Relaxed structures: amorphous SiO2/HfO2 with an oxide layer of 50% Ac and 50% Y

Each slab has the added oxide between SiO2 below and HfO2 above. Learned potentials melted, quenched and relaxed it. DFT then relaxed only its middle, for up to 12 steps.

A slab (Ac4Hf24O108Si24Y4), relaxed in r2SCAN:
164
Lattice="10.5 0 0 0 10.5 0 0 0 29" pbc="T T F"
O 0.461 9.756 5.022
O 0.655 1.933 5.127
O 9.621 7.134 5.217
O 3.019 0.403 5.455
O 9.746 4.379 5.521
Si 1.363 0.512 5.631
Si 9.87 8.713 5.715
O 8.379 9.39 5.705
Si 10.28 2.947 6.112
O 5.738 10.232 6.135
Si 9.252 5.818 6.165
Si 4.124 10.233 6.512
O 8.962 2.128 6.65
O 7.651 5.815 6.57
O 4.944 6.432 6.648
O 3.642 8.702 6.573
Si 7.14 9.61 6.762
O 2.16 6.698 7.111
O 1.25 0.537 7.248
O 0.056 8.493 7.168
Si 3.674 7.267 7.283
O 0.745 3.134 7.428
Si 6.43 6.566 7.363
O 6.796 8.162 7.426
O 10.139 5.967 7.521
Si 0.728 7.141 7.764
O 7.773 0.113 7.876
O 4.055 0.388 8.006
Si 8.644 1.46 8.102
Si 0.999 1.764 8.284
O 10.049 1.329 8.935
O 6.143 5.999 8.884
O 3.961 7.389 8.879
O 7.748 2.522 9.011
O 2.282 1.776 9.277
O 0.817 7.405 9.384
Si 3.542 0.707 9.5
Si 4.788 6.276 9.706
O 3.9 4.962 9.982
O 4.928 1.283 10.19
O 1.294 4.242 10.403
O 3.118 9.944 10.367
O 9.082 8.438 10.476
O 6.836 9.707 10.495
Si 7.851 2.883 10.59
Si 0.024 7.736 10.778
O 9.367 3.342 10.892
Si 6.03 0.514 11.099
Si 2.664 4.908 11.056
O 5.08 7.066 11.091
Si 0.401 3.258 11.335
O 6.987 4.072 11.319
O 7.287 1.584 11.396
O 10.053 6.298 11.453
Si 7.942 9.002 11.481
O 0.866 1.844 11.784
O 2.499 6.346 11.754
O 0.842 8.7 11.802
Y 3.08 8.563 11.926
O 2.991 3.715 12.165
O 7.248 7.764 12.348
O 5.571 0.071 12.546
Si 5.813 7.054 12.521
O 8.562 9.92 12.659
O 0.549 4.289 12.881
Si 7.068 4.328 12.94
Si 9.951 5.635 12.892
Y 0.126 0.27 13.086
O 6.125 5.63 13.238
O 8.598 4.842 13.282
Si 2.125 3.771 13.526
O 4.788 7.725 13.565
O 9.196 1.822 13.669
Y 7.186 0.972 13.874
O 6.54 3.169 13.924
O 10.314 6.685 14.023
O 2.817 9.604 14.008
O 2.93 4.788 14.433
O 1.877 2.509 14.46
O 5.07 0.665 14.974
Si 3.796 10.19 15.15
O 0.271 0.306 15.314
Ac 2.736 6.922 15.323
Ac 9.911 2.697 15.635
Ac 4.332 2.985 15.65
Ac 6.305 7.345 15.699
Hf 9.904 7.018 15.966
O 7.959 1.038 16.186
O 0.696 5.459 16.226
O 8.199 5.752 16.234
O 8.425 8.562 16.155
O 4.272 8.939 16.166
O 4.825 5.421 16.349
O 0.936 8.289 16.278
O 2.998 0.553 16.406
Hf 1.071 10.249 16.981
Hf 8.209 10.062 17.429
O 0.216 1.572 17.72
O 5.309 1.666 17.746
O 6.306 9.414 17.75
O 3.037 3.816 17.879
O 2.994 6.586 18.038
Hf 4.473 10.319 17.962
O 6.326 6.695 18.094
O 9.758 6.746 18.082
Hf 8.076 5.41 18.19
Y 1.104 5.295 18.308
O 10.086 9.554 18.284
O 9.471 3.985 18.365
O 6.547 4.094 18.386
Hf 4.638 5.248 18.375
O 2.527 9.523 18.447
Hf 6.11 2.44 19.455
Hf 10.092 2.368 19.465
Hf 2.828 2.659 19.617
Hf 2.96 7.912 19.557
Hf 9.716 8.035 19.595
Hf 6.365 8.06 19.569
O 4.664 9.095 19.634
O 8.026 9.16 19.586
O 8.078 1.669 19.768
O 1.143 3.763 19.828
O 4.556 3.789 19.89
O 4.439 1.202 19.987
O 4.612 6.584 20.038
O 8.121 6.569 20.015
O 1.097 7.009 19.974
O 1.246 1.261 20.092
O 2.851 2.528 21.678
O 6.353 2.529 21.678
O 9.854 2.527 21.681
O 2.854 7.778 21.676
O 6.357 7.78 21.675
O 9.857 7.779 21.674
O 2.853 0.001 21.871
O 6.356 0.003 21.872
O 9.853 0 21.874
O 2.854 5.252 21.874
O 6.352 5.251 21.873
O 9.851 5.251 21.875
Hf 1.103 1.115 22.162
Hf 4.604 1.116 22.16
Hf 8.105 1.116 22.164
Hf 1.103 6.365 22.158
Hf 4.603 6.367 22.16
Hf 8.101 6.365 22.161
Hf 2.853 3.779 23.263
Hf 6.351 3.779 23.263
Hf 9.852 3.779 23.265
Hf 2.853 9.029 23.26
Hf 6.354 9.03 23.26
Hf 9.853 9.027 23.262
O 1.103 2.483 23.635
O 4.603 2.483 23.633
O 8.104 2.484 23.635
O 1.103 7.733 23.63
O 4.606 7.735 23.631
O 8.104 7.734 23.632
O 1.103 4.925 23.686
O 4.603 4.925 23.687
O 8.099 4.925 23.689
O 1.104 10.174 23.688
O 4.603 10.175 23.685
O 8.103 10.176 23.69

A slab (Ac4Hf24O108Si24Y4), relaxed in r2SCAN:
164
Lattice="10.5 0 0 0 10.5 0 0 0 30" pbc="T T F"
O 3.448 8.718 5.374
O 0.634 7.739 5.529
O 6.03 9.548 5.504
O 8.596 8.468 5.863
O 4.009 0.845 5.971
O 7.993 0.663 6.136
Si 2.166 7.961 6.1
Si 4.506 9.771 6.085
O 9.42 3.087 6.254
O 9.349 5.873 6.346
O 2.666 6.396 6.326
Si 7.485 9.611 6.277
O 3.148 3.468 6.438
Si 9.773 7.464 6.418
O 10.472 0.589 6.52
Si 9.185 1.55 6.814
Si 3.411 1.947 7.033
Si 2.521 4.906 7.034
Si 9.834 4.478 7.059
O 0.948 4.583 7.208
O 1.863 9.152 7.215
Si 1.078 0.036 7.576
O 2.069 1.305 7.691
O 4.611 9.432 7.683
O 7.209 9.273 7.84
O 10.144 7.732 7.995
O 4.399 2.02 8.331
O 8.902 1.745 8.414
O 3.348 5.159 8.392
O 9.188 4.302 8.548
Si 5.838 8.989 8.638
O 0.243 10.16 8.916
O 5.655 7.423 9.026
Si 0.207 8.562 9.269
Si 9.171 2.962 9.463
Si 3.122 4.892 9.931
O 1.697 8.111 9.898
Si 4.14 1.984 9.961
O 5.882 9.716 10.092
O 0.086 2.981 10.285
O 2.972 0.902 10.43
O 3.408 3.391 10.353
O 7.013 5.641 10.355
Si 5.716 6.576 10.405
O 7.983 3.192 10.543
O 1.63 5.218 10.494
O 4.265 5.803 10.7
O 5.414 1.759 10.845
O 10.029 8.362 10.768
Si 0.426 4.275 11.258
Si 7.946 4.693 11.32
O 9.529 5.142 11.323
Si 1.064 8.292 11.425
O 5.783 7.609 11.641
Si 5.559 9.218 11.615
Si 2.845 0.141 11.829
O 3.985 9.49 11.952
O 1.429 9.825 11.992
O 1.104 4.003 12.663
O 7.227 4.454 12.697
O 1.486 7.432 12.693
Ac 6.622 2.149 12.818
O 6.433 9.815 12.833
Ac 2.944 5.333 13.093
O 2.839 0.95 13.253
O 8.91 1.81 13.361
O 4.193 3.257 13.407
Si 3.696 1.99 14.226
Y 1.516 9.201 14.408
O 5.256 7.438 14.553
Si 9.235 1.113 14.723
O 4.959 1.142 14.825
Hf 6.546 9.041 14.768
O 0.221 0.452 14.853
O 7.909 0.21 15.203
O 3.567 5.455 15.491
O 0.158 7.945 15.461
O 7.968 7.927 15.456
O 2.917 2.322 15.625
O 2.942 7.961 15.634
Si 4.218 6.98 15.704
O 9.392 2.073 16.093
O 9.197 5.699 16.081
Si 9.31 7.321 16.13
O 0.895 3.681 16.307
O 5.47 9.633 16.309
O 2.257 10.424 16.334
Hf 0.952 1.564 16.648
Hf 4.148 0.546 16.77
Hf 2.755 4.238 16.99
Hf 9.498 4.017 17.105
O 4.945 6.87 17.163
Y 7.446 1.053 17.29
O 7.595 3.263 17.401
O 10.485 0.109 17.747
O 9.501 7.753 17.703
Ac 1.528 8.294 17.755
O 4.543 4.037 17.868
O 5.365 1.58 17.977
Y 6.437 5.078 18.024
O 2.448 2.367 18.125
O 1.976 5.656 18.164
O 6.724 9.611 18.494
O 3.871 9.838 18.534
O 10.461 2.84 18.61
Hf 5.298 8.172 18.716
O 8.785 5.072 18.759
O 6.719 6.893 19.198
O 8.311 1.062 19.411
Hf 4.681 2.773 19.547
Hf 10.141 0.014 19.649
Y 8.939 7.045 19.647
O 3.408 7.584 19.743
O 1.482 9.725 19.862
Hf 1.58 2.862 20.022
O 6.155 4.023 20.021
O 0.593 7.252 20.079
O 3.164 4.154 20.194
Hf 2.15 6.053 20.184
Ac 8.548 3.274 20.331
Hf 7.035 10.184 20.332
O 8.842 9.163 20.356
O 3.18 1.439 20.456
Hf 3.318 9.969 20.48
O 5.457 8.847 20.727
O 5.84 1.275 20.801
O 0.583 4.566 20.803
O 0.264 1.481 20.866
O 1.887 6.525 22.446
O 7.136 6.529 22.449
O 1.886 10.028 22.45
O 1.884 3.037 22.451
O 7.134 3.027 22.452
O 7.137 10.023 22.451
O 4.609 3.026 22.645
O 9.857 3.031 22.642
O 4.611 6.526 22.642
O 9.86 6.529 22.639
O 4.611 10.025 22.642
O 9.862 10.032 22.644
Hf 0.475 1.282 22.935
Hf 5.725 1.276 22.935
Hf 0.477 4.78 22.932
Hf 5.726 4.778 22.934
Hf 0.477 8.278 22.93
Hf 5.729 8.276 22.935
Hf 3.14 3.028 24.033
Hf 8.391 3.028 24.035
Hf 3.141 6.526 24.03
Hf 8.394 6.527 24.032
Hf 3.142 10.025 24.032
Hf 8.392 10.026 24.034
O 1.848 1.284 24.404
O 7.098 1.277 24.405
O 1.849 4.784 24.408
O 7.1 4.781 24.405
O 1.85 8.277 24.402
O 7.101 8.278 24.408
O 4.288 1.275 24.457
O 9.539 1.28 24.46
O 4.291 4.777 24.458
O 9.541 4.779 24.458
O 4.29 8.276 24.459
O 9.542 8.277 24.454

A slab (Ac4Hf24O108Si24Y4), relaxed in r2SCAN:
164
Lattice="10.5 0 0 0 10.5 0 0 0 30" pbc="T T F"
O 0.962 0.732 5.51
O 6.463 9.793 5.456
O 8.982 10.395 5.517
O 3.79 0.089 5.738
O 8.366 7.775 5.694
O 9.45 2.54 5.758
O 7.145 3.904 5.837
Si 7.912 9.303 6.035
Si 9.97 1.032 6.117
O 9.337 5.275 6.067
O 4.889 5.607 6.14
O 4.597 8.189 6.184
Si 5.062 9.721 6.294
Si 2.286 0.317 6.374
O 4.737 3.018 6.38
Si 8.681 3.822 6.405
Si 5.747 4.28 6.572
Si 9.066 6.73 6.749
Si 4.341 6.861 7.045
O 0.046 7.358 7.079
O 1.889 9.407 7.085
O 2.49 1.681 7.247
O 2.732 6.909 7.39
Si 3.699 2.698 7.57
Si 1.471 7.931 7.643
O 9.979 0.842 7.733
O 7.829 9.237 7.669
O 5.452 10.163 7.833
O 8.748 3.639 8.025
O 8.011 6.479 8.008
O 3.157 4.156 8.11
O 6.177 4.528 8.123
O 5.326 6.929 8.355
O 0.675 4.201 8.749
Si 6.609 5.971 8.729
Si 6.807 9.943 8.723
O 4.516 2.015 8.789
O 7.634 0.836 9.053
Si 9.257 0.799 9.175
O 1.253 8.266 9.223
Si 9.742 3.701 9.328
Si 2.162 4.362 9.318
O 2.464 5.848 9.841
O 9.721 2.177 9.945
O 9.757 9.906 9.851
O 6.612 9.241 10.151
Si 4.066 2.398 10.314
O 6.463 5.733 10.332
O 2.635 3.207 10.374
Si 0.229 8.725 10.378
O 9.487 4.762 10.541
O 5.27 3.346 10.905
O 10.067 7.341 10.923
O 3.866 1.07 11.176
Si 5.553 4.9 11.417
Si 2.655 6.104 11.421
Si 10.161 5.845 11.608
O 0.952 9.466 11.672
O 4.083 5.467 11.817
O 2.78 7.648 11.803
Si 6.977 9.473 11.775
O 8.153 0.052 12.047
O 1.248 5.479 11.991
O 5.67 10.271 12.43
O 7.101 8.047 12.451
Si 4.22 0.468 12.658
O 6.421 4.75 12.743
Si 2.046 8.754 12.716
Ac 6.936 2.218 12.907
O 9.423 5.775 13.009
O 3.109 9.891 13.114
Y 10.246 0.636 13.207
O 9.194 2.454 13.352
Y 7.519 6.425 13.739
O 4.385 1.591 13.762
O 1.304 8.223 13.997
O 1.267 1.767 14.302
O 9.51 10.151 14.895
Ac 10.336 3.724 14.976
O 6.819 2.086 15.215
O 8.109 4.838 15.385
O 8.278 7.697 15.448
Y 10.471 8.378 15.673
Ac 2.985 1.481 15.906
Ac 7.69 0.22 16.467
Hf 6.834 3.539 16.585
O 6.145 5.626 16.559
Hf 8.081 6.349 16.845
O 8.812 2.762 16.855
O 4.816 2.867 16.898
O 10.222 6.41 16.942
O 1.047 2.871 16.987
O 5.42 9.936 16.957
O 0.704 9.596 17.288
O 7.146 7.506 18.216
O 6.685 1.68 18.329
Hf 10.175 2.749 18.402
O 8.811 4.834 18.501
Y 5.27 6.231 18.515
Si 5.094 9.814 18.513
O 9.078 0.83 18.576
O 6.374 4.251 18.619
O 3.779 4.514 18.732
O 4.251 8.377 18.744
O 4.075 0.692 18.79
Hf 4.993 2.755 18.938
Hf 10.351 6.137 18.972
O 9.544 8.068 18.982
Hf 10.453 9.921 19.049
O 0.989 1.337 19.323
O 0.732 4.272 19.473
O 1.729 6.633 19.465
O 6.422 9.787 19.556
Hf 7.632 1.134 20.104
Hf 7.801 7.978 20.107
Hf 7.602 4.486 20.238
Hf 2.549 4.705 20.193
Hf 2.627 0.821 20.303
Hf 2.924 8.062 20.291
O 1.488 9.504 20.259
O 6.587 6.279 20.365
O 8.958 2.772 20.469
O 3.448 2.733 20.573
O 6.332 2.724 20.611
O 9.132 6.232 20.696
O 8.861 9.836 20.703
O 3.83 6.275 20.762
O 3.897 9.789 20.85
O 2.592 1.018 22.371
O 7.845 1.023 22.357
O 2.593 4.507 22.378
O 7.845 4.519 22.357
O 2.595 8.005 22.37
O 7.847 8.017 22.354
O 5.115 1.019 22.554
O 10.37 1.019 22.566
O 5.117 4.517 22.56
O 10.37 4.517 22.569
O 5.119 8.015 22.55
O 10.373 8.02 22.561
Hf 9.254 2.769 22.849
Hf 9.256 6.269 22.845
Hf 4.002 9.765 22.848
Hf 9.257 9.769 22.846
Hf 3.998 2.767 22.856
Hf 4 6.265 22.855
Hf 6.586 1.02 23.939
Hf 6.589 4.52 23.942
Hf 6.588 8.019 23.937
Hf 1.337 1.015 23.957
Hf 1.335 4.514 23.962
Hf 1.337 8.014 23.955
O 2.629 2.76 24.335
O 7.876 2.773 24.314
O 2.628 6.264 24.33
O 7.877 6.273 24.309
O 2.629 9.761 24.318
O 7.876 9.77 24.306
O 0.185 2.767 24.386
O 5.437 2.769 24.376
O 0.185 6.269 24.382
O 5.438 6.272 24.376
O 0.186 9.767 24.383
O 5.437 9.769 24.369

A slab (Ac4Hf24O108Si24Y4), relaxed in r2SCAN:
164
Lattice="10.5 0 0 0 10.5 0 0 0 30" pbc="T T F"
O 3.967 4.629 5.311
O 3.258 1.998 5.546
O 1.226 3.705 5.602
O 4.621 7.228 5.644
Si 2.859 3.557 5.906
O 6.643 5.344 5.974
Si 5.016 5.669 6.058
O 6.356 9.007 6.308
O 9.648 1.973 6.374
O 9.304 4.615 6.354
O 8.404 7.239 6.412
O 3.869 9.921 6.362
O 8.76 9.915 6.535
Si 10.417 3.417 6.584
Si 4.815 8.59 6.578
Si 8.084 5.656 6.739
Si 3.644 0.997 6.793
Si 7.81 8.662 6.94
Si 8.967 0.831 7.323
O 5.014 1.647 7.381
O 2.965 3.715 7.517
O 4.716 5.544 7.636
O 2.458 1.23 7.935
O 7.546 1.38 7.881
O 0.539 3.223 8.103
O 4.599 8.04 8.107
O 2.336 6.853 8.291
O 8.011 5.58 8.367
Si 6.07 1.26 8.528
Si 2.073 2.758 8.469
Si 3.93 6.607 8.533
O 9.85 0.458 8.617
O 7.625 8.585 8.573
O 5.637 10.237 8.897
O 10.43 6.488 9.091
O 0.984 8.976 9.183
Si 1.224 7.397 9.344
Si 9.022 5.862 9.6
Si 6.71 9.327 9.692
O 5.91 2.215 9.81
Si 0.176 10.242 9.799
O 4.295 6.21 10.046
O 2.169 2.986 10.053
O 9.309 4.529 10.423
O 6.002 8.183 10.619
O 1.18 0.553 10.714
O 8.28 6.806 10.68
O 7.395 10.238 10.836
O 1.745 7.148 10.882
O 9.726 9.417 10.856
Si 6 2.791 11.299
O 5.053 4.104 11.373
Si 1.405 2.972 11.512
Si 4.722 5.66 11.489
Si 7.068 7.36 11.543
O 10.298 2.665 11.749
O 7.531 3.155 11.707
Si 9.068 3.737 11.817
O 1.419 4.604 11.875
Si 1.915 6.095 12.164
O 6.1 6.243 12.205
Si 8.805 9.715 12.157
O 5.463 1.9 12.532
O 3.522 6.081 12.476
Ac 1.748 9.487 12.541
O 2.277 2.176 12.594
O 7.708 8.427 12.585
Y 6.123 10.282 12.935
O 8.258 0.542 12.951
O 3.988 10.294 13.127
O 8.995 4.564 13.213
O 1.133 6.858 13.329
O 9.98 9.374 13.342
Hf 3.564 1.595 13.993
O 3.902 3.761 14.326
Ac 6.547 3.761 14.455
O 2.001 0.294 14.73
Y 10.247 5.718 14.655
O 6.895 9.861 14.94
Y 9.051 0.018 14.957
O 5.216 1.659 15.234
O 1.454 4.699 15.416
O 7.847 2.034 15.534
Si 2.903 4.022 15.569
O 2.513 2.374 15.923
O 10.478 1.408 16.035
O 9.1 6.88 16.029
Si 1.553 1.017 16.12
Hf 6.373 0.524 16.385
O 6.779 4.864 16.53
O 9.456 4.195 16.78
O 3.555 4.702 16.857
O 8.322 0.134 17.214
Hf 8.926 2.286 17.273
O 5.094 9.898 17.26
O 1.82 0.118 17.418
Hf 8.385 5.734 17.46
Ac 1.321 4.406 18.26
O 7.233 2.349 18.466
Ac 5.327 4.103 18.458
O 10.382 2.462 18.66
O 6.777 7.932 18.823
O 3.205 2.911 18.898
O 9.931 6.03 18.86
O 3.342 8.077 18.912
O 0.091 8.686 19.07
Hf 5.122 9.239 19.089
Y 8.469 9.417 19.085
Hf 1.912 9.614 19.16
O 7.368 5.358 19.28
O 3.737 0.053 19.746
O 6.527 10.471 19.781
O 1.73 5.861 20.178
O 4.92 5.717 20.258
O 8.905 0.539 20.409
O 1.405 0.595 20.366
Hf 0.052 7.133 20.386
Hf 7.122 1.732 20.488
Hf 3.225 1.847 20.494
Hf 6.749 6.771 20.48
Hf 10.371 1.903 20.583
Hf 3.361 6.912 20.583
O 5.227 2.602 20.842
O 8.617 7.84 20.892
O 8.648 3.019 21.049
O 5.146 8.177 21.001
O 1.736 8.312 21.021
O 1.581 3.049 21.051
O 3.408 1.75 22.66
O 10.403 1.749 22.656
O 6.905 1.752 22.659
O 3.408 7 22.659
O 6.901 7 22.661
O 10.406 6.999 22.656
O 3.409 4.277 22.852
O 6.902 4.278 22.853
O 10.408 4.275 22.851
O 3.408 9.526 22.852
O 6.904 9.528 22.85
O 10.406 9.527 22.851
Hf 1.658 3.161 23.139
Hf 5.155 3.16 23.143
Hf 8.655 3.161 23.14
Hf 1.656 8.412 23.137
Hf 5.156 8.41 23.141
Hf 8.655 8.412 23.14
Hf 3.408 0.496 24.243
Hf 6.907 0.497 24.243
Hf 10.407 0.499 24.24
Hf 3.408 5.746 24.242
Hf 6.905 5.746 24.244
Hf 10.407 5.747 24.239
O 1.652 1.792 24.613
O 5.16 1.79 24.619
O 8.658 1.791 24.615
O 1.653 7.041 24.609
O 5.156 7.039 24.617
O 8.658 7.038 24.61
O 1.659 4.599 24.666
O 5.154 4.596 24.674
O 8.655 4.597 24.666
O 5.157 9.848 24.67
O 8.655 9.849 24.666
O 1.659 9.851 24.664

A slab (Ac4Hf24O108Si24Y4), relaxed in r2SCAN:
164
Lattice="10.5 0 0 0 10.5 0 0 0 30" pbc="T T F"
O 2.502 4.258 5.324
O 5.231 5.897 5.546
O 10.445 3.09 5.742
Si 3.899 4.96 5.973
O 7.493 2.953 6.168
O 7.966 6.501 6.203
Si 1.437 3.488 6.337
O 4.702 3.563 6.301
Si 9.06 3.06 6.683
Si 6.396 6.218 6.69
O 0.376 6.528 6.716
O 3.147 6.063 6.946
O 2.119 2.193 7.001
Si 6.14 3.351 7.05
Si 9.309 6.097 7.086
O 9.16 4.525 7.327
O 5.918 7.503 7.546
O 6.425 4.864 7.627
Si 1.668 5.991 7.636
O 9.197 1.808 7.716
O 1.319 4.409 7.697
O 5.834 2.175 8.12
O 5.696 10.062 8.284
O 3.481 0.656 8.366
O 9.209 6.753 8.534
Si 2.323 1.757 8.554
Si 6.169 8.598 8.705
Si 5.029 0.92 8.784
O 7.749 8.847 8.897
O 0.892 1.212 9.075
O 1.892 6.64 9.116
Si 9.854 1.72 9.198
O 10.482 8.706 9.351
Si 8.978 8.013 9.506
O 2.911 2.793 9.684
O 9.812 3.159 9.872
Si 1.285 7.961 9.9
O 5.395 7.992 10.033
O 9.017 0.705 10.127
O 5.253 0.974 10.397
O 2.406 8.968 10.544
O 8.758 7.416 10.955
Si 3.066 3.321 11.226
Ac 10.178 4.988 11.204
O 4.594 3.96 11.332
O 1.018 7.264 11.416
O 1.892 4.305 11.617
Si 5.15 7.575 11.573
Si 9.147 0.741 11.728
O 5.931 6.173 11.909
Si 2.26 8.172 11.998
O 0.12 0.115 12.071
O 3.628 7.347 12.17
Y 5.842 0.476 12.337
O 3.118 2.079 12.348
O 7.929 10.358 12.254
Si 5.61 4.631 12.382
O 9.065 2.224 12.471
O 7.065 3.868 12.496
O 5.683 8.761 12.523
Ac 8.116 7.927 13.264
O 1.789 8.995 13.299
O 9.513 5.904 13.382
Si 8.024 2.978 13.51
Si 0.635 10.177 13.543
Si 3.042 1.566 13.876
O 4.957 4.503 13.861
O 4.298 0.537 14.057
O 1.553 0.869 14.199
O 7.114 1.798 14.208
O 9.834 9.883 14.421
O 8.846 3.706 14.665
O 7.061 9.476 14.739
O 6.237 6.586 14.834
O 3.088 2.563 15.146
Si 5.169 5.447 15.178
Hf 9.737 5.571 15.286
O 1.072 6.356 15.283
Ac 4.793 8.736 15.266
O 3.758 6.277 15.421
Hf 8.063 0.416 15.478
O 8.812 7.318 15.817
Si 2.343 6.676 16.212
Y 4.815 1.967 16.503
O 5.503 4.456 16.452
Ac 1.058 2.131 16.63
O 2.612 8.231 16.603
O 6.591 0.467 16.812
O 10.286 4.302 16.815
O 9.557 0.643 16.893
Si 7.839 7.301 17.123
O 6.444 8.13 17.135
O 4.102 10.405 17.175
O 2.284 5.677 17.476
O 7.926 5.671 17.483
O 3.272 2.664 18.025
O 5.771 2.494 18.38
Hf 6.384 4.43 18.354
O 8.515 8.08 18.417
Hf 2.81 9.409 18.541
Hf 5.903 9.842 18.467
O 0.993 8.434 18.627
O 8.11 3.291 18.708
Hf 9.647 4.504 18.703
O 4.457 8.289 18.707
Y 9.8 9.904 18.743
O 1.445 0.614 18.843
O 0.849 3.381 18.85
Hf 2.681 4.436 18.9
O 4.609 4.723 19.298
O 7.466 0.254 19.392
O 4.48 0.31 19.673
O 6.795 5.866 19.826
O 9.86 6.095 19.838
Hf 4.554 2.225 19.991
O 2.415 5.916 20.248
Hf 8.032 1.944 20.275
Hf 0.884 1.968 20.315
Y 4.632 6.848 20.255
Hf 8.055 7.33 20.309
Hf 1.015 7.358 20.301
O 9.77 0.83 20.379
O 6.394 8.433 20.648
O 2.747 3.022 20.685
O 9.735 3.311 20.718
O 2.648 8.614 20.663
O 6.297 2.984 20.793
O 9.763 8.521 20.782
O 1.021 2.05 22.393
O 4.518 2.05 22.394
O 8.02 2.053 22.393
O 1.022 7.301 22.395
O 4.519 7.301 22.396
O 8.023 7.302 22.395
O 1.026 4.578 22.59
O 4.525 4.577 22.59
O 8.026 4.579 22.587
O 1.025 9.826 22.589
O 4.524 9.826 22.59
O 8.025 9.828 22.587
Hf 2.775 3.462 22.879
Hf 6.275 3.463 22.877
Hf 9.775 3.464 22.877
Hf 2.774 8.713 22.881
Hf 6.274 8.714 22.879
Hf 9.774 8.714 22.88
Hf 1.025 0.799 23.977
Hf 4.525 0.799 23.978
Hf 8.026 0.8 23.976
Hf 1.027 6.049 23.98
Hf 4.527 6.047 23.98
Hf 8.027 6.048 23.979
O 6.272 2.093 24.349
O 9.772 2.093 24.349
O 2.771 2.092 24.352
O 2.778 4.9 24.405
O 6.277 4.902 24.403
O 9.776 4.902 24.403
O 2.772 7.342 24.355
O 6.272 7.343 24.351
O 9.775 7.343 24.353
O 2.775 10.151 24.404
O 6.276 10.152 24.402
O 9.775 10.152 24.403

A slab (Ac4Hf24O108Si24Y4), relaxed in r2SCAN:
164
Lattice="10.5 0 0 0 10.5 0 0 0 29" pbc="T T F"
O 4.016 4.548 5.021
O 1.372 5.433 5.14
O 9.2 5.596 5.093
O 5.059 8.904 5.102
O 6.581 5.103 5.227
O 3.246 7.139 5.201
O 7.426 7.683 5.266
O 7.062 10.428 5.339
O 5.934 2.507 5.385
O 8.515 2.015 5.488
O 2.529 9.743 5.479
Si 2.9 5.617 5.608
O 0.161 3.307 5.661
Si 5.436 4.038 5.692
Si 7.759 6.128 5.675
O 0.315 0.647 5.791
Si 0.003 4.905 5.814
Si 3.629 8.592 5.772
Si 6.535 8.962 5.768
Si 7.073 1.446 5.919
Si 9.963 1.967 6.191
Si 1.467 10.311 6.564
O 2.956 5.472 7.234
O 5.168 4.098 7.308
O 7.894 6.068 7.286
O 0.84 8.974 7.283
O 10.377 5.223 7.413
O 3.792 8.636 7.408
O 6.391 8.9 7.407
O 7.075 1.338 7.537
O 2.117 0.875 7.638
O 9.82 1.981 7.811
O 5.305 6.587 7.767
Si 4.356 5.309 8.032
O 4.625 1.343 8.116
Si 5.158 8.145 8.15
Si 9.157 5.873 8.266
Si 10.354 8.844 8.604
O 9.237 10.051 8.63
O 9.667 7.401 8.671
Si 3.229 0.969 8.799
Si 6.157 1.484 8.934
Si 9.217 1.125 9.017
O 4.284 5.002 9.624
O 8.793 5.047 9.559
O 7.878 1.741 9.697
O 5.131 8.275 9.744
O 2.468 2.057 9.759
O 6.04 0.187 9.938
O 5.731 2.829 9.874
O 3.453 10.237 9.854
O 0.703 9.156 9.961
O 10.255 1.512 10.227
Si 4.866 9.706 10.478
Si 4.928 3.976 10.714
Si 1.237 1.833 10.762
Y 8.148 3.672 10.884
O 1.077 3.267 11.493
Si 0.838 9.484 11.529
O 3.701 3.616 11.738
O 6.152 4.422 11.704
O 1.477 0.541 11.785
O 2.165 5.78 11.834
O 1.914 8.436 12.144
O 5.02 9.584 12.061
Si 2.24 4.197 12.174
O 10.034 9.443 12.463
O 8.566 4.561 12.847
Si 1.812 6.986 12.881
Y 6.593 9.953 13.39
O 0.34 6.704 13.508
O 7.191 2.023 13.68
O 1.904 4.006 13.739
Hf 6.885 4.107 13.751
O 2.894 7.087 14.096
O 9.807 2.308 14.213
O 3.58 1.632 14.301
Y 9.525 8.276 14.265
Ac 1.269 0.898 14.497
O 5.418 5.109 14.618
O 8.64 10.493 14.576
Si 8.449 1.619 14.664
O 7.287 8.311 14.706
Ac 10.18 4.679 15.015
O 5.759 0.147 15.224
Si 4.293 0.777 15.473
Ac 3.464 4.14 15.499
O 7.825 4.475 15.452
O 0.817 8.807 15.623
Hf 2.756 7.999 15.845
O 3.299 9.996 15.754
O 1.178 2.673 16.233
O 9.28 6.929 16.16
O 8.072 1.759 16.259
Ac 6.664 6.463 16.439
O 1.534 6.33 16.544
O 4.385 1.904 16.645
Y 7.518 10.004 16.593
O 3.986 6.575 16.689
Hf 0.119 7.701 17.368
O 6.2 8.738 17.713
O 9.386 9.279 17.744
O 9.558 3.906 17.828
O 2.332 8.336 18.043
O 6.084 3.444 18.062
O 2.731 4.067 18.051
Hf 7.966 2.539 18.166
Hf 0.855 2.751 18.227
Hf 2.827 6.147 18.338
Hf 4.095 2.365 18.589
O 7.356 0.623 18.667
O 9.807 1.476 18.746
O 2.218 1.314 18.772
O 7.712 5.875 18.907
O 0.411 6.414 18.938
O 4.634 6.049 19.113
O 4.548 0.539 19.195
Hf 6.017 9.621 19.466
Hf 2.671 9.882 19.482
Hf 6.083 4.834 19.615
Hf 9.535 5.068 19.561
Hf 9.407 10.173 19.552
O 0.734 9.349 19.948
O 7.905 3.532 20.02
O 0.588 3.736 19.983
O 4.547 3.47 20.123
O 4.244 8.742 20.074
O 7.853 8.965 20.107
O 2.558 4.877 21.685
O 6.06 4.878 21.684
O 9.558 4.877 21.684
O 2.557 10.129 21.697
O 6.06 10.128 21.694
O 9.556 10.129 21.699
O 2.558 2.348 21.884
O 6.056 2.349 21.885
O 9.557 2.35 21.886
O 2.558 7.603 21.889
O 6.057 7.602 21.888
O 9.558 7.602 21.889
Hf 0.808 3.463 22.166
Hf 4.307 3.462 22.168
Hf 7.806 3.464 22.167
Hf 0.808 8.717 22.181
Hf 4.308 8.715 22.179
Hf 7.808 8.716 22.18
Hf 2.557 0.88 23.279
Hf 6.057 0.877 23.278
Hf 9.556 0.881 23.28
Hf 2.557 6.125 23.271
Hf 6.057 6.125 23.271
Hf 9.557 6.123 23.271
O 0.807 4.829 23.641
O 4.309 4.829 23.641
O 7.81 4.83 23.641
O 0.808 2.025 23.696
O 4.306 2.023 23.699
O 7.805 2.025 23.697
O 0.808 7.269 23.7
O 4.306 7.269 23.701
O 7.805 7.27 23.7
O 0.808 10.083 23.656
O 4.312 10.081 23.653
O 7.805 10.082 23.655
